Relaxed crystal structures

SrGe(BO3)2 (Pa-3), no spin, relaxed in r2SCAN:
{"group": "Pa-3", "cell": {"a": 7.386}, "sites": [["Ge", "4a", 0, 0, 0], ["Sr", "4b", 0.5, 0.5, 0.5], ["B", "8c", 0.2927, 0.2927, 0.2927], ["O", "24d", 0.3181, 0.4237, 0.1633]]}

SrGe(BO3)2 (P4cc), no spin, relaxed in r2SCAN:
{"group": "P4cc", "cell": {"a": 7.019, "c": 8.759}, "sites": [["Sr", "2a", 0, 0, 0.248], ["Sr", "2b", 0.5, 0.5, 0.2527], ["Ge", "4c", 0, 0.5, 0.2541], ["B", "8d", 0.2625, 0.1116, -0.0016], ["O", "8d", 0.0906, 0.2253, 0.9897], ["O", "8d", 0.3593, 0.1572, 0.1453], ["O", "8d", 0.3809, 0.1696, 0.8656]]}

SrGe(BO3)2 (P21/c), relaxed in r2SCAN:
{"group": "P2_1/n", "cell": {"a": 4.722, "b": 5.942, "c": 7.681, "beta": 91.1}, "sites": [["Ge", "2a", 0, 0, 0], ["Sr", "2d", 0, 0, 0.5], ["B", "4e", 0.4886, 0.1282, 0.2374], ["O", "4e", 0.2094, 0.0806, 0.2024], ["O", "4e", 0.6848, 0.1232, 0.1103], ["O", "4e", 0.5611, 0.2091, 0.402]]}

SrGe(BO3)2 (P21/c), relaxed in r2SCAN:
{"group": "P2_1/c", "cell": {"a": 4.743, "b": 6.114, "c": 14.927, "beta": 91.26}, "sites": [["Ge", "4e", 0.2474, 0.8398, 0.1251], ["Sr", "4e", 0.7478, 0.3646, 0.1154], ["B", "4e", 0.7385, 0.9739, 0.242], ["B", "4e", 0.7411, 0.8046, 0.0076], ["O", "4e", 0.4643, 0.907, 0.2287], ["O", "4e", 0.9299, 0.9762, 0.175], ["O", "4e", 0.8162, 0.0555, 0.326], ["O", "4e", 0.0223, 0.7654, 0.024], ["O", "4e", 0.5477, 0.7111, 0.063], ["O", "4e", 0.6518, 0.8918, 0.9271]]}

SrGe(BO3)2 (R-3c), no spin, relaxed in r2SCAN:
{"group": "R-3c", "cell": {"a": 4.773, "c": 32.897}, "sites": [["Sr", "6a", 0, 0, 0.25], ["Ge", "6b", 0, 0, 0], ["B", "12c", 0, 0, 0.3646], ["O", "36f", 0.272, 0.3533, 0.0337]]}

SrGe(BO3)2 (P21/c), relaxed in r2SCAN:
{"group": "P2_1/n", "cell": {"a": 4.745, "b": 14.727, "c": 6.243, "beta": 96.03}, "sites": [["Ge", "4e", 0.2527, 0.1232, 0.169], ["Sr", "4e", 0.7309, 0.1219, 0.6475], ["B", "4e", 0.7084, 0.2454, 0.041], ["B", "4e", 0.7566, 0.0038, 0.1944], ["O", "4e", 0.455, 0.2264, 0.1161], ["O", "4e", 0.9248, 0.1848, 0.0415], ["O", "4e", 0.7225, 0.3326, 0.9553], ["O", "4e", 0.0423, 0.0212, 0.2226], ["O", "4e", 0.5739, 0.0581, 0.2926], ["O", "4e", 0.6666, 0.9225, 0.1033]]}

SrGe(BO3)2 (R-3), relaxed in PBE0:
{"group": "R-3", "cell": {"a": 4.773, "c": 16.467}, "sites": [["Sr", "3a", 0, 0, 0], ["Ge", "3b", 0, 0, 0.5], ["B", "6c", 0, 0, 0.229], ["O", "18f", 0.2507, -0.0625, 0.2339]]}

SrGe(BO3)2 (P21/c), relaxed in PBE0:
{"group": "P2_1/c", "cell": {"a": 4.734, "b": 6.132, "c": 14.913, "beta": 91.26}, "sites": [["Ge", "4e", 0.2477, 0.8414, 0.1253], ["Sr", "4e", 0.7477, 0.3658, 0.1153], ["B", "4e", 0.7389, 0.9764, 0.2418], ["B", "4e", 0.7413, 0.8052, 0.0079], ["O", "4e", 0.4651, 0.9087, 0.2287], ["O", "4e", 0.9302, 0.978, 0.1749], ["O", "4e", 0.8169, 0.0585, 0.3256], ["O", "4e", 0.0226, 0.7662, 0.0242], ["O", "4e", 0.5484, 0.7121, 0.0634], ["O", "4e", 0.6516, 0.8916, 0.9275]]}
